Relaxed structures from a DFT study of Ge on Se's site in free-standing monolayer InSe

They can include metastable forms and reference structures, such as a clean host or a free molecule. Learned potentials proposed many of the starting structures, and made any amorphous part.

A slab (GeIn72Se71, charge -1, net moment 1 μB), relaxed in r2SCAN+rVV10:
144
Lattice="24.0428 0 0 -12.0214 20.8217 0 0 0 21" pbc="T T F"
Se -2.042 5.921 7.308
Se 2.044 5.921 7.307
Se 4.077 2.239 7.487
Se 19.967 2.239 7.486
Se 0.001 2.451 7.506
Se 6.028 5.784 7.54
Se 18.017 5.785 7.539
Se -4.043 9.318 7.524
Se 0.001 9.326 7.494
Se 4.045 9.318 7.524
Se 8.038 2.302 7.569
Se 12.022 2.309 7.573
Se 16.006 2.302 7.569
Se 10.027 5.79 7.563
Se 14.017 5.79 7.563
Se 8.034 9.285 7.576
Se 12.022 9.282 7.596
Se 16.011 9.285 7.576
Se -6.046 12.783 7.615
Se -2.019 12.775 7.57
Se 2.021 12.775 7.57
Se 6.048 12.783 7.614
Se -4.044 16.227 7.642
Se 0.001 16.218 7.606
Se 4.046 16.227 7.642
Se -2.011 19.662 7.601
Se 2.013 19.662 7.601
Se 10.04 12.776 7.66
Se 14.005 12.776 7.66
Se -8.088 16.285 7.747
Se 8.089 16.285 7.746
Se -6.059 19.674 7.691
Se 6.06 19.673 7.691
Se 12.023 16.275 7.777
Se -10.168 19.81 7.981
Se 10.169 19.81 7.981
In 2.111 3.627 8.644
In 21.933 3.627 8.643
In 0.001 6.938 8.648
In -3.984 6.967 8.746
In 3.986 6.967 8.746
In 5.999 3.453 8.805
In 10.021 3.474 8.844
In 14.023 3.474 8.844
In 18.046 3.454 8.805
In 8.015 6.951 8.824
In 12.022 6.951 8.846
In 16.03 6.95 8.824
In -6.025 10.444 8.848
In -2.012 10.433 8.796
In 2.014 10.433 8.796
In 6.027 10.444 8.848
In 8.012 0.01 8.884
In 12.022 0.002 8.861
In 16.033 0.009 8.883
In 10.022 10.434 8.882
In 14.022 10.434 8.882
In -8.033 13.927 8.936
In -4.017 13.901 8.886
In 0.001 13.893 8.856
In 4.019 13.901 8.885
In 8.034 13.927 8.936
In -2.01 17.36 8.891
In 2.012 17.36 8.89
In 4.006 0.071 9.017
In 20.038 0.071 9.017
In 12.022 13.931 8.978
In -6.024 17.376 8.977
In 6.026 17.377 8.978
In -10.057 17.436 9.116
In 10.059 17.435 9.115
In 0.001 0.45 9.285
In 2.044 3.358 11.408
In 21.999 3.358 11.408
In 0.001 6.844 11.446
In -3.948 6.87 11.535
In 3.95 6.87 11.535
Ge 0 1.731 11.639
In 6.005 3.44 11.595
In 18.039 3.44 11.594
In 10.019 3.467 11.627
In 14.025 3.468 11.627
In 8.005 6.931 11.606
In 12.022 6.935 11.631
In 16.04 6.931 11.606
In -5.987 10.371 11.63
In -1.997 10.371 11.577
In 1.999 10.372 11.577
In 5.989 10.371 11.63
In 0.001 13.855 11.64
In 0.001 20.816 11.646
In 10.013 10.398 11.666
In 14.032 10.398 11.666
In -7.989 13.844 11.716
In 7.99 13.845 11.716
In -3.995 13.857 11.671
In 3.997 13.857 11.67
In -2 17.339 11.676
In 2.002 17.339 11.675
In -3.994 20.815 11.667
In 3.995 20.815 11.667
In 12.023 13.875 11.764
In -6.005 17.342 11.759
In 6.007 17.343 11.76
In -8.044 20.815 11.813
In 8.046 20.815 11.813
In 10.015 17.327 11.893
In 14.029 17.328 11.895
Se -1.951 5.664 12.758
Se 1.953 5.664 12.759
Se 5.981 5.777 12.833
Se 18.064 5.776 12.833
Se 0.001 9.147 12.783
Se -3.974 9.179 12.85
Se 3.976 9.179 12.85
Se 8.022 2.327 12.907
Se 12.022 2.316 12.908
Se 16.022 2.326 12.907
Se 4.005 2.38 12.926
Se 20.038 2.38 12.926
Se 10.01 5.784 12.895
Se 14.035 5.785 12.896
Se 7.999 9.227 12.91
Se 12.022 9.234 12.928
Se 16.046 9.227 12.91
Se -5.972 12.659 12.947
Se -1.986 12.663 12.902
Se 1.988 12.664 12.903
Se 5.974 12.659 12.947
Se 0.001 16.161 12.934
Se -1.984 19.659 12.939
Se 1.986 19.659 12.94
Se 10.002 12.682 12.986
Se 14.043 12.682 12.986
Se -7.953 16.107 13.047
Se 7.955 16.107 13.047
Se -3.972 16.157 12.972
Se 3.974 16.157 12.972
Se -5.946 19.669 12.999
Se 5.948 19.67 12.999
Se 12.022 16.129 13.138
Se -9.749 19.491 13.324
Se 9.752 19.491 13.322
In 0.002 0.129 13.693

A slab (GeIn72Se71, charge -1, net moment 1 μB), relaxed in HSE06:
144
Lattice="24.2335 0 0 -12.1167 20.9868 0 0 0 21" pbc="T T F"
Se 8.073 2.329 7.817
Se 12.116 2.329 7.798
Se 16.16 2.331 7.809
Se 6.048 5.823 7.825
Se 10.094 5.829 7.798
Se 14.139 5.83 7.796
Se 18.186 5.825 7.822
Se -4.035 9.326 7.815
Se 4.035 9.324 7.814
Se 8.076 9.325 7.796
Se 12.118 9.328 7.791
Se 16.158 9.327 7.799
Se -6.055 12.828 7.804
Se -2.019 12.821 7.816
Se 2.017 12.821 7.812
Se 6.056 12.827 7.796
Se 10.099 12.828 7.796
Se 14.137 12.829 7.8
Se -8.077 16.328 7.818
Se -4.043 16.327 7.818
Se -0.002 16.323 7.81
Se 4.041 16.327 7.809
Se 8.079 16.328 7.81
Se 12.118 16.335 7.824
Se -2.026 19.822 7.815
Se 2.023 19.822 7.81
Se 6.076 19.832 7.842
Se 4.018 2.332 7.869
Se 20.217 2.334 7.861
Se -2.009 5.812 7.865
Se 2.009 5.811 7.866
Se -0.001 9.307 7.851
Se -10.107 19.839 7.869
Se -6.076 19.831 7.854
Se 10.111 19.84 7.865
Se 0.001 2.332 8.055
In 12.117 6.995 9.045
In 10.096 10.494 9.044
In 14.137 10.494 9.047
In 8.077 13.994 9.049
In 4.019 0.012 9.134
In 8.073 0.004 9.081
In 12.116 0.001 9.059
In 16.161 0.004 9.071
In 20.215 0.013 9.123
In 6.047 3.488 9.086
In 10.096 3.496 9.054
In 14.138 3.496 9.05
In 18.188 3.487 9.077
In -4.024 6.991 9.082
In 0 6.972 9.13
In 4.024 6.99 9.084
In 8.071 6.992 9.056
In 16.163 6.992 9.055
In -6.056 10.493 9.056
In -2.02 10.488 9.079
In 2.02 10.488 9.077
In 6.056 10.493 9.051
In -8.077 13.994 9.058
In -4.039 13.992 9.065
In 0 13.99 9.064
In 4.039 13.991 9.056
In 12.117 13.999 9.056
In -10.094 17.505 9.086
In -6.064 17.492 9.083
In -2.021 17.49 9.067
In 2.021 17.49 9.06
In 6.064 17.492 9.071
In 10.094 17.505 9.081
In 2.059 3.521 9.265
In 22.175 3.52 9.261
In 12.117 20.943 9.265
In 14.126 3.498 11.847
In 12.117 6.997 11.843
In 6.063 10.502 11.848
In 10.098 10.493 11.842
In 14.135 10.493 11.845
In 8.072 13.983 11.846
In 4.028 0.007 11.94
In 8.083 0.004 11.879
In 12.117 0 11.858
In 16.151 0.003 11.869
In 20.207 0.005 11.928
In 6.082 3.493 11.882
In 10.107 3.498 11.851
In 18.151 3.493 11.873
In -4.046 7.018 11.878
In 0 6.983 11.935
In 4.046 7.019 11.88
In 8.08 6.997 11.853
In 16.154 6.997 11.852
In -6.063 10.502 11.853
In -2.024 10.497 11.878
In 2.025 10.496 11.875
In -8.072 13.983 11.855
In -4.039 13.991 11.864
In 0 13.993 11.863
In 4.039 13.992 11.855
In 12.117 13.989 11.853
In -10.08 17.471 11.882
In -6.058 17.483 11.881
In -2.018 17.489 11.865
In 2.018 17.489 11.859
In 6.058 17.483 11.869
In 10.08 17.472 11.877
In 2.027 3.503 12.094
In 22.208 3.502 12.091
In 12.117 20.977 12.095
Se 8.121 2.335 13.129
Se 12.118 2.332 13.11
Se 16.114 2.333 13.121
Se 6.077 5.841 13.119
Se 10.105 5.833 13.102
Se 14.129 5.832 13.1
Se 18.157 5.839 13.116
Se 8.084 9.334 13.1
Se 12.116 9.328 13.097
Se 16.149 9.332 13.103
Se -4.061 9.362 13.127
Se 0.001 9.359 13.135
Se 4.062 9.364 13.126
Se -6.058 12.825 13.116
Se -2.019 12.837 13.121
Se 2.021 12.837 13.117
Se 6.058 12.826 13.108
Se 10.095 12.818 13.1
Se 14.136 12.817 13.104
Se -8.059 16.286 13.131
Se -4.028 16.317 13.123
Se 0.002 16.324 13.115
Se 4.03 16.317 13.114
Se 8.057 16.286 13.122
Se 12.115 16.302 13.119
Se -6.031 19.806 13.139
Se -2.008 19.817 13.12
Se 2.011 19.816 13.114
Se 6.031 19.805 13.127
Ge 0 2.332 13.2
Se 4.155 2.323 13.209
Se 20.078 2.321 13.198
Se -2.069 5.935 13.204
Se 2.069 5.936 13.206
Se -10.031 19.725 13.209
Se 10.028 19.725 13.204

A slab (GeIn72Se71, charge -2), relaxed in r2SCAN+rVV10:
144
Lattice="24.0428 0 0 -12.0214 20.8217 0 0 0 21" pbc="T T F"
Se 8.002 2.311 7.503
Se 12.022 2.311 7.488
Se 16.041 2.311 7.501
Se 5.994 5.773 7.508
Se 10.012 5.781 7.485
Se 14.031 5.781 7.485
Se 18.049 5.773 7.509
Se -4 9.242 7.504
Se 0 9.228 7.534
Se 4 9.242 7.503
Se 8.01 9.249 7.484
Se 16.033 9.249 7.484
Se 12.022 9.253 7.476
Se -6.009 12.723 7.487
Se -2.003 12.716 7.501
Se 2.003 12.716 7.501
Se 6.01 12.724 7.488
Se 10.02 12.729 7.485
Se 14.024 12.729 7.484
Se -8.02 16.205 7.504
Se -4.013 16.198 7.501
Se 0 16.193 7.498
Se 4.013 16.198 7.5
Se 8.019 16.205 7.502
Se 12.021 16.213 7.509
Se -6.032 19.677 7.532
Se -2.01 19.667 7.501
Se 2.01 19.666 7.5
Se 6.032 19.677 7.536
Se 3.96 2.319 7.579
Se 20.083 2.32 7.577
Se -1.986 5.739 7.575
Se 1.986 5.739 7.577
Se -10.044 19.7 7.572
Se 10.045 19.699 7.572
Se -0.001 2.313 7.725
In 7.999 0.003 8.787
In 12.022 -0.001 8.767
In 16.042 0.004 8.787
In 5.977 3.453 8.798
In 10.008 3.463 8.761
In 14.036 3.463 8.761
In 18.066 3.452 8.798
In -3.975 6.916 8.798
In 3.976 6.917 8.797
In 7.995 6.928 8.762
In 12.022 6.935 8.75
In 16.048 6.929 8.763
In -6 10.404 8.761
In -1.999 10.395 8.787
In 2 10.395 8.787
In 6.001 10.404 8.761
In 10.014 10.412 8.75
In 14.029 10.412 8.75
In -8.013 13.891 8.761
In -4.008 13.88 8.767
In 0 13.875 8.771
In 4.008 13.88 8.767
In 8.014 13.892 8.761
In 12.022 13.902 8.763
In -10.022 17.389 8.798
In -6.022 17.362 8.787
In -2.008 17.352 8.771
In 2.008 17.353 8.771
In 6.022 17.36 8.786
In 10.02 17.388 8.797
In 3.977 0.015 8.852
In 20.068 0.017 8.852
In -0.001 6.904 8.851
In 0 -0.001 9.055
In -2.003 3.47 9.065
In 2.001 3.468 9.065
In 10.018 3.466 11.544
In 14.026 3.466 11.544
In 8.002 6.933 11.545
In 12.022 6.939 11.533
In 16.041 6.933 11.546
In -6.008 10.411 11.544
In 6.008 10.411 11.543
In 10.017 10.411 11.533
In 14.026 10.411 11.533
In -8.011 13.881 11.543
In 8.012 13.882 11.543
In 12.022 13.895 11.546
In 3.985 0.012 11.644
In 8.009 0.004 11.572
In 12.022 0 11.552
In 16.033 0.005 11.572
In 20.061 0.013 11.644
In 5.995 3.455 11.58
In 18.048 3.454 11.579
In -3.985 6.929 11.579
In 0 6.913 11.643
In 3.987 6.931 11.579
In -2.005 10.402 11.572
In 2.006 10.403 11.572
In -4.008 13.879 11.552
In 0 13.877 11.555
In 4.009 13.879 11.551
In -10.014 17.375 11.579
In -6.018 17.353 11.572
In -2.006 17.351 11.555
In 2.006 17.351 11.555
In 6.018 17.351 11.572
In 10.013 17.374 11.579
In 0.001 0.255 11.887
In -1.781 3.34 11.899
In 1.78 3.338 11.899
Se 8.048 2.317 12.839
Se 12.022 2.315 12.822
Se 15.995 2.317 12.841
Se 6.025 5.791 12.838
Se 10.024 5.787 12.812
Se 14.019 5.787 12.812
Se 18.019 5.79 12.837
Se -4.027 9.278 12.838
Se 4.028 9.278 12.839
Se 8.021 9.256 12.812
Se 12.022 9.253 12.808
Se 16.022 9.256 12.813
Se -6.012 12.722 12.822
Se -2.006 12.733 12.831
Se 2.006 12.734 12.831
Se 6.013 12.722 12.821
Se 10.019 12.717 12.812
Se 14.025 12.717 12.812
Se -8.002 16.163 12.838
Se -4 16.186 12.83
Se 0 16.193 12.827
Se 3.999 16.186 12.831
Se 8.002 16.163 12.84
Se 12.021 16.18 12.836
Se -1.993 19.661 12.83
Se 1.993 19.66 12.831
Se 4.094 2.303 12.918
Se 19.95 2.304 12.918
Se -2.037 5.861 12.919
Se 2.039 5.86 12.917
Se 0.001 9.289 12.856
Se -9.968 19.597 12.918
Se -5.978 19.646 12.858
Se 5.98 19.646 12.854
Se 9.97 19.596 12.917
Ge -0.001 2.305 13.524

A slab (GeIn72Se71, charge -2), relaxed in HSE06:
144
Lattice="24.2335 0 0 -12.1167 20.9868 0 0 0 21" pbc="T T F"
Se 8.066 2.331 7.502
Se 12.117 2.33 7.485
Se 16.168 2.331 7.502
Se 6.042 5.82 7.508
Se 10.092 5.828 7.484
Se 14.142 5.828 7.484
Se 18.191 5.82 7.508
Se -4.032 9.318 7.503
Se 0 9.305 7.529
Se 4.032 9.318 7.502
Se 8.074 9.324 7.484
Se 12.117 9.328 7.477
Se 16.16 9.324 7.484
Se -6.056 12.826 7.485
Se -2.018 12.819 7.499
Se 2.018 12.819 7.499
Se 6.057 12.826 7.485
Se 10.099 12.831 7.484
Se 14.135 12.831 7.484
Se -8.083 16.334 7.502
Se -4.043 16.327 7.499
Se 0 16.323 7.496
Se 4.043 16.327 7.499
Se 8.082 16.334 7.502
Se 12.117 16.342 7.508
Se -6.078 19.832 7.528
Se -2.025 19.823 7.499
Se 2.025 19.823 7.499
Se 6.078 19.832 7.529
Se 3.993 2.34 7.575
Se 20.241 2.34 7.576
Se -2.003 5.786 7.575
Se 2.003 5.786 7.575
Se -10.127 19.857 7.574
Se 10.127 19.856 7.574
Se 0 2.332 7.718
In 12.117 0 8.744
In 10.089 3.492 8.739
In 14.145 3.492 8.739
In 8.059 6.985 8.741
In 12.117 6.991 8.73
In 16.175 6.985 8.741
In -6.049 10.489 8.739
In 6.048 10.489 8.739
In 10.093 10.496 8.73
In 14.14 10.496 8.73
In -8.077 14.002 8.739
In -4.039 13.991 8.744
In 0 13.987 8.749
In 4.039 13.991 8.744
In 8.077 14.002 8.739
In 12.117 14.013 8.741
In -2.023 17.491 8.749
In 2.023 17.491 8.749
In 4.01 0.017 8.826
In 8.063 0.003 8.762
In 16.17 0.003 8.762
In 20.224 0.017 8.826
In 6.023 3.482 8.775
In 18.21 3.481 8.776
In -4.007 6.973 8.775
In 0 6.962 8.826
In 4.007 6.973 8.775
In -2.015 10.479 8.763
In 2.015 10.479 8.763
In -10.1 17.527 8.775
In -6.068 17.5 8.762
In 6.068 17.5 8.762
In 10.1 17.527 8.775
In 0 0.006 9.042
In -2.014 3.495 9.045
In 2.014 3.495 9.043
In 12.117 0 11.543
In 10.097 3.492 11.536
In 14.137 3.492 11.536
In 8.064 6.988 11.539
In 12.117 6.993 11.527
In 16.169 6.988 11.539
In -6.053 10.496 11.536
In 6.053 10.496 11.536
In 10.095 10.495 11.527
In 14.138 10.495 11.527
In -8.073 13.994 11.536
In -4.039 13.991 11.543
In 0 13.99 11.547
In 4.039 13.991 11.543
In 8.073 13.995 11.536
In 12.117 14.007 11.539
In -2.02 17.49 11.547
In 2.021 17.49 11.547
In 4.02 0.011 11.632
In 8.074 0.003 11.562
In 16.16 0.003 11.562
In 20.214 0.011 11.632
In 6.04 3.481 11.571
In 18.194 3.481 11.571
In -4.015 6.987 11.571
In 0 6.974 11.632
In 4.015 6.987 11.571
In -2.02 10.489 11.562
In 2.02 10.489 11.562
In -10.092 17.514 11.571
In -6.062 17.491 11.562
In 6.063 17.491 11.562
In 10.092 17.515 11.571
In 0 0.255 11.893
In -1.801 3.372 11.897
In 1.801 3.371 11.895
Se 8.111 2.334 12.808
Se 12.117 2.332 12.792
Se 16.123 2.334 12.808
Se 6.07 5.837 12.808
Se 10.102 5.832 12.782
Se 14.131 5.832 12.783
Se 18.163 5.837 12.808
Se 8.083 9.331 12.783
Se 12.117 9.328 12.778
Se 16.151 9.331 12.783
Se -4.057 9.355 12.808
Se 0 9.367 12.827
Se 4.057 9.355 12.808
Se -6.059 12.825 12.793
Se -2.021 12.837 12.801
Se 2.021 12.837 12.801
Se 6.059 12.825 12.793
Se 10.097 12.82 12.783
Se 14.137 12.82 12.783
Se -8.063 16.294 12.808
Se -4.03 16.316 12.801
Se 0 16.323 12.799
Se 4.03 16.316 12.801
Se 8.063 16.294 12.808
Se 12.117 16.31 12.808
Se -6.024 19.801 12.827
Se -2.009 19.817 12.801
Se 2.009 19.817 12.801
Se 6.024 19.801 12.827
Se 4.129 2.317 12.89
Se 20.104 2.317 12.891
Se -2.051 5.915 12.891
Se 2.051 5.914 12.89
Se -10.04 19.752 12.889
Se 10.04 19.752 12.889
Ge 0.001 2.332 13.523

A slab (GeIn72Se71, charge +2), relaxed in HSE06:
144
Lattice="24.2335 0 0 -12.1167 20.9868 0 0 0 21" pbc="T T F"
Se 0.246 2.4 7.338
Se 2.116 6.027 7.474
Se 4.208 2.257 7.646
Se -2.05 6.083 7.637
Se 0.012 9.443 7.731
Se 8.159 2.314 7.827
Se 6.117 5.848 7.774
Se 18.121 5.825 7.846
Se -4.075 9.384 7.812
Se 4.092 9.427 7.779
Se 2.046 12.904 7.848
Se 12.158 2.326 7.895
In -1.903 3.587 7.943
Se 10.129 5.834 7.853
Se 14.133 5.827 7.898
Se 12.122 9.349 7.895
Se 8.108 9.367 7.853
Se 16.136 9.352 7.888
Se -6.088 12.877 7.9
Se -2.029 12.88 7.851
Se 6.097 12.899 7.902
Se 10.112 12.87 7.945
Se 14.12 12.865 7.942
Se -4.053 16.35 7.911
Se 0.019 16.361 7.903
Se -6.059 19.812 7.906
Se -1.992 19.821 7.895
Se 16.194 2.33 7.966
Se -8.134 16.393 7.986
Se 4.083 16.378 7.951
Se 8.136 16.41 8.05
Se 12.109 16.375 8.04
Se 2.068 19.841 7.953
Se 20.172 2.286 8.149
Se -10.199 19.921 8.147
Se 6.134 19.873 8.076
Se 10.155 19.907 8.162
In 2.276 3.707 8.677
In 0.144 7.089 8.87
In 6.129 3.504 9.009
In 4.093 7.069 8.953
In 2.052 10.554 9.04
In 8.103 0.006 9.126
In 4.094 0.061 9.147
In -0.027 0.404 9.121
In 10.132 3.509 9.122
In 8.11 7.021 9.08
In 12.111 7.014 9.142
In 16.113 7.033 9.144
In 20.092 7.074 9.053
In -6.084 10.539 9.127
In -2.021 10.535 9.052
In 6.096 10.541 9.107
In -4.043 14.015 9.148
In 0.006 14.017 9.123
In 12.129 0.005 9.17
In 14.133 3.509 9.175
In 10.105 10.51 9.156
In 14.121 10.515 9.166
In -8.094 14.024 9.194
In 4.057 14.022 9.161
In 8.098 14.016 9.215
In 12.117 13.996 9.237
In -6.054 17.502 9.198
In -2.014 17.498 9.161
In 2.029 17.501 9.195
In 16.158 0.015 9.26
In 18.088 3.611 9.252
In 6.064 17.5 9.278
In 14.114 17.512 9.315
In 10.144 17.502 9.364
In 8.117 20.902 9.456
Ge 0.01 1.89 11.37
In 2.171 3.507 11.456
In 0.056 6.953 11.659
In 6.075 3.493 11.815
In 4.023 6.964 11.763
In 20.106 6.989 11.845
In -2.018 10.469 11.849
In 2.013 10.464 11.839
In 4.064 0.008 11.949
In 10.086 3.502 11.922
In 8.075 6.995 11.88
In 12.094 6.998 11.943
In 6.046 10.461 11.906
In 18.175 10.48 11.93
In -4.032 13.974 11.948
In -0.007 13.968 11.924
In -4.036 20.983 11.928
In 14.093 3.501 11.978
In 18.065 3.532 12.046
In 16.117 7.009 11.951
In 10.085 10.471 11.959
In 14.124 10.482 11.968
In 8.053 13.927 12.013
In 12.111 13.934 12.04
In 4.017 13.952 11.962
In 16.169 13.954 11.996
In -6.048 17.473 11.996
In -2.024 17.476 11.961
In 1.997 17.465 11.996
In -0.023 20.981 11.971
In 22.142 3.235 12.132
In 6.013 17.432 12.076
In 14.142 17.373 12.105
In 3.991 20.969 12.057
In 10.083 17.365 12.166
In 8.023 20.88 12.251
Se -1.995 5.709 12.854
Se 1.971 5.684 12.923
In 12.054 20.824 12.918
Se 3.958 2.406 13.033
Se -0.008 9.201 13.026
Se 6.011 5.816 13.061
Se 3.999 9.248 13.087
Se -4.009 9.274 13.13
Se 8.04 2.345 13.15
Se 12.079 2.333 13.218
Se 10.065 5.829 13.176
Se 14.118 5.839 13.212
Se 18.17 5.872 13.23
Se 8.05 9.296 13.177
Se 12.107 9.314 13.216
Se 16.164 9.324 13.205
Se 1.989 12.749 13.166
Se -6.031 12.784 13.216
Se -2.012 12.76 13.162
Se 6.016 12.758 13.221
Se -4.028 16.296 13.226
Se -0.023 16.281 13.217
Se -6.057 19.835 13.216
Se -2.044 19.814 13.213
Se 16.099 2.336 13.292
Se 10.079 12.776 13.266
Se 14.153 12.791 13.261
Se 8.022 16.236 13.334
Se -8.028 16.269 13.293
Se 3.984 16.259 13.273
Se 1.968 19.798 13.265
Se 20.083 2.311 13.36
Se 12.128 16.242 13.381
Se -9.93 19.706 13.423
Se 5.957 19.756 13.382
Se 9.918 19.611 13.662

A slab (GeIn72Se71, charge +2), relaxed in HSE06:
144
Lattice="24.2335 0 0 -12.1167 20.9868 0 0 0 21" pbc="T T F"
Se 0.208 2.454 7.379
Se 4.279 2.281 7.62
Se 2.086 6.06 7.64
Se 8.19 2.32 7.922
Se 6.126 5.871 7.881
Se -0.008 9.387 7.941
Se 4.081 9.43 7.925
Se -6.002 19.78 7.923
Se 12.186 2.327 8.028
Se 10.152 5.84 7.982
Se 12.139 9.34 8.039
Se 8.112 9.37 7.981
Se -2.027 12.828 8.028
Se 2.028 12.87 8.003
Se 6.086 12.886 8.028
Se -8.102 16.337 8.04
Se -4.036 16.311 8.023
Se 0.016 16.33 8.035
Se -1.971 19.805 7.999
Se 16.228 2.331 8.138
Se 14.168 5.825 8.064
Se 18.183 5.805 8.093
Se -4.035 9.289 8.056
Se 16.166 9.318 8.072
Se -6.064 12.817 8.059
Se 14.135 12.835 8.068
Se 10.107 12.854 8.06
Se 12.097 16.337 8.073
Se 4.063 16.353 8.075
Se 8.108 16.384 8.127
Se 2.058 19.827 8.075
Se -10.117 19.851 8.145
Se 20.246 2.301 8.247
Se -2.002 5.779 8.16
Se 6.093 19.842 8.164
Se 10.082 19.878 8.259
In 2.298 3.652 8.644
In 0.018 0.335 8.904
In -1.711 3.335 8.96
In 4.168 0.086 9.105
In 6.147 3.512 9.079
In 0.125 7.054 9.128
In 4.094 7.066 9.084
In 8.119 -0.001 9.2
In 10.154 3.511 9.239
In 8.124 7.023 9.199
In 2.038 10.526 9.209
In 6.095 10.534 9.24
In 12.131 0.001 9.293
In 14.157 3.504 9.33
In 12.133 7.006 9.288
In 16.151 7.002 9.34
In -6.052 10.488 9.318
In -2.013 10.501 9.273
In 10.114 10.501 9.286
In 14.141 10.495 9.317
In -8.076 13.995 9.311
In -4.036 13.991 9.297
In 0 13.997 9.28
In 4.045 14.002 9.293
In 8.091 14.006 9.326
In 12.121 13.982 9.332
In 14.124 17.44 9.333
In -6.046 17.489 9.261
In -2.013 17.485 9.276
In 2.018 17.489 9.32
In 18.175 3.544 9.427
In 20.158 7.001 9.355
In 10.135 17.449 9.418
In 6.052 17.485 9.382
In 4.031 20.983 9.385
In 8.029 20.976 9.517
Ge -0.209 2.277 11.163
In 2.206 3.607 11.434
In 4.073 0.068 11.89
In 6.051 3.506 11.889
In 0.065 6.988 11.916
In 4.044 6.991 11.893
In 8.053 0.003 12.004
In 10.074 3.506 12.039
In 8.085 7 11.998
In 2.01 10.472 12.012
In 6.054 10.471 12.041
In 14.078 3.502 12.13
In 12.097 6.999 12.09
In 16.117 7.007 12.146
In 20.103 7.005 12.142
In -2.021 10.476 12.073
In 10.09 10.477 12.088
In 14.127 10.489 12.118
In 18.17 10.492 12.122
In 8.053 13.944 12.127
In -4.045 13.988 12.096
In -0.017 13.974 12.08
In 4.012 13.955 12.093
In 12.107 13.957 12.139
In 16.151 13.992 12.117
In 14.096 17.403 12.119
In -6.076 17.498 12.061
In -2.043 17.484 12.076
In 1.98 17.467 12.121
In -0.046 20.984 12.093
In 18.06 3.534 12.224
In 6 17.436 12.181
In 10.07 17.368 12.212
In 3.962 20.963 12.184
In 7.934 20.918 12.303
In 11.898 20.967 12.458
In 22.086 3.323 12.601
Se 3.894 2.411 13.053
Se 2.022 5.665 13.057
Se 8.003 2.345 13.231
Se -1.973 5.802 13.241
Se 6.023 5.808 13.171
Se 4.016 9.259 13.238
Se -10.119 19.895 13.174
Se 12.052 2.329 13.35
Se 10.059 5.826 13.306
Se 0.008 9.246 13.268
Se 8.056 9.298 13.306
Se -2.028 12.797 13.338
Se 1.991 12.768 13.32
Se 6.025 12.775 13.348
Se -4.072 16.335 13.332
Se -0.046 16.299 13.35
Se -2.087 19.826 13.316
Se -6.131 19.871 13.254
Se 16.077 2.32 13.436
Se 14.1 5.833 13.381
Se -4.024 9.32 13.378
Se 12.103 9.321 13.358
Se 16.15 9.337 13.385
Se -6.061 12.828 13.364
Se 10.083 12.797 13.375
Se 14.14 12.822 13.379
Se -8.082 16.348 13.365
Se 3.978 16.267 13.392
Se 8.031 16.267 13.434
Se 1.938 19.797 13.394
Se 18.139 5.852 13.461
Se 12.12 16.288 13.451
Se 5.935 19.749 13.499
Se 20.003 2.257 13.621
Se 9.963 19.718 13.562
